Relaxed crystal structures

Ga2TeSe (R3m), relaxed in rev-vdW-DF2:
{"group": "R3m", "cell": {"a": 3.967, "c": 24.635}, "sites": [["Ga", "3a", 0, 0, 0], ["Ga", "3a", 0, 0, 0.0997], ["Se", "3a", 0, 0, 0.6215], ["Te", "3a", 0, 0, 0.8206]]}

Ga2SeS (R3m), relaxed in rev-vdW-DF2:
{"group": "R3m", "cell": {"a": 3.706, "c": 23.609}, "sites": [["Ga", "3a", 0, 0, 0], ["Ga", "3a", 0, 0, 0.1041], ["Se", "3a", 0, 0, 0.6151], ["S", "3a", 0, 0, 0.8153]]}

ZrSeS2 (P21/m), relaxed in rev-vdW-DF2:
{"group": "P2_1/m", "cell": {"a": 5.126, "b": 3.673, "c": 9.227, "beta": 98.39}, "sites": [["Zr", "2e", 0.2911, 0.25, 0.6523], ["S", "2e", 0.7662, 0.25, 0.5516], ["S", "2e", 0.4411, 0.25, 0.1903], ["Se", "2e", 0.8663, 0.25, 0.1517]]}

Al2SeS (R3m), relaxed in rev-vdW-DF2:
{"group": "R3m", "cell": {"a": 3.667, "c": 24.113}, "sites": [["Al", "3a", 0, 0, 0], ["Al", "3a", 0, 0, 0.1072], ["Se", "3a", 0, 0, 0.6164], ["S", "3a", 0, 0, 0.8163]]}

B2SeS (R3m), relaxed in rev-vdW-DF2:
{"group": "R3m", "cell": {"a": 3.149, "c": 20.911}, "sites": [["B", "3a", 0, 0, 0], ["B", "3a", 0, 0, 0.0818], ["Se", "3a", 0, 0, 0.6203], ["S", "3a", 0, 0, 0.7886]]}

B2SeS (R3m), relaxed in rev-vdW-DF2:
{"group": "R3m", "cell": {"a": 3.164, "c": 20.692}, "sites": [["B", "3a", 0, 0, 0], ["B", "3a", 0, 0, 0.0815], ["Se", "3a", 0, 0, 0.2871], ["S", "3a", 0, 0, 0.788]]}

B2SeS (P3m1), relaxed in rev-vdW-DF2:
{"group": "P3m1", "cell": {"a": 3.165, "c": 13.848}, "sites": [["Se", "1b", "1/3", "2/3", 0], ["B", "1a", 0, 0, 0.0691], ["B", "1a", 0, 0, 0.1908], ["S", "1c", "2/3", "1/3", 0.2503], ["S", "1a", 0, 0, 0.4911], ["B", "1b", "1/3", "2/3", 0.5506], ["B", "1b", "1/3", "2/3", 0.6723], ["Se", "1c", "2/3", "1/3", 0.7414]]}

B2SeS (P3m1), relaxed in optB88-vdW:
{"group": "P3m1", "cell": {"a": 3.181, "c": 13.922}, "sites": [["Se", "1b", "1/3", "2/3", 0], ["B", "1a", 0, 0, 0.0688], ["B", "1a", 0, 0, 0.1899], ["S", "1c", "2/3", "1/3", 0.2492], ["S", "1a", 0, 0, 0.4909], ["B", "1b", "1/3", "2/3", 0.5501], ["B", "1b", "1/3", "2/3", 0.6712], ["Se", "1c", "2/3", "1/3", 0.74]]}

Al2SeS (R3m), relaxed in optB88-vdW:
{"group": "R3m", "cell": {"a": 3.686, "c": 24.152}, "sites": [["Al", "3a", 0, 0, 0], ["Al", "3a", 0, 0, 0.1069], ["Se", "3a", 0, 0, 0.6168], ["S", "3a", 0, 0, 0.8155]]}

Sn2SeS (P21/m), relaxed in rev-vdW-DF2:
{"group": "P2_1/m", "cell": {"a": 11.419, "b": 4.103, "c": 4.44, "beta": 90.1}, "sites": [["Sn", "2e", 0.1127, 0.25, 0.1341], ["S", "2e", 0.1434, 0.75, 0.5212], ["Sn", "2e", 0.3743, 0.75, 0.5997], ["Se", "2e", 0.3524, 0.25, 0.0271]]}

Al2TeSe (P3m1), relaxed in rev-vdW-DF2:
{"group": "P3m1", "cell": {"a": 3.934, "c": 16.763}, "sites": [["Te", "1b", "1/3", "2/3", 0], ["Al", "1a", 0, 0, 0.0815], ["Al", "1a", 0, 0, 0.2349], ["Se", "1b", "1/3", "2/3", 0.2999], ["Se", "1c", "2/3", "1/3", 0.4909], ["Al", "1b", "1/3", "2/3", 0.5559], ["Al", "1b", "1/3", "2/3", 0.7093], ["Te", "1c", "2/3", "1/3", 0.7909]]}

ZrTe2Se (P21/m), relaxed in rev-vdW-DF2:
{"group": "P2_1/m", "cell": {"a": 5.832, "b": 3.845, "c": 9.987, "beta": 100.32}, "sites": [["Zr", "2e", 0.2697, 0.25, 0.6451], ["Se", "2e", 0.7704, 0.25, 0.5508], ["Te", "2e", 0.42, 0.25, 0.1859], ["Te", "2e", 0.887, 0.25, 0.1554]]}

B2SeS (P3m1), relaxed in r2SCAN:
{"group": "P3m1", "cell": {"a": 3.162, "c": 14.671}, "sites": [["Se", "1b", "1/3", "2/3", 0], ["B", "1a", 0, 0, 0.0641], ["B", "1a", 0, 0, 0.1791], ["S", "1c", "2/3", "1/3", 0.2346], ["S", "1a", 0, 0, 0.4916], ["B", "1b", "1/3", "2/3", 0.5471], ["B", "1b", "1/3", "2/3", 0.6621], ["Se", "1c", "2/3", "1/3", 0.7262]]}

B2SeS (P2/m), relaxed in rev-vdW-DF2:
{"group": "P2/m", "cell": {"a": 5.469, "b": 3.16, "c": 7.146, "beta": 103.99}, "sites": [["B", "2m", 0.0455, 0, 0.1215], ["B", "2n", 0.5307, 0.5, 0.1215], ["S", "2n", 0.2437, 0.5, 0.2378], ["Se", "2m", 0.7476, 0, 0.262]]}

B2SeS (Cm), relaxed in rev-vdW-DF2:
{"group": "Cm", "cell": {"a": 5.47, "b": 9.472, "c": 7.191, "beta": 105.21}, "sites": [["Se", "2a", 0.087, 0, 0.262], ["S", "4b", 0.0778, 0.3331, 0.2404], ["B", "2a", 0.3824, 0, 0.122], ["B", "4b", 0.3652, 0.3281, 0.1226], ["B", "2a", 0.2991, 0, 0.8788], ["B", "4b", 0.2819, 0.3385, 0.8799], ["S", "2a", 0.5819, 0, 0.7627], ["Se", "4b", 0.5724, 0.3334, 0.7406]]}
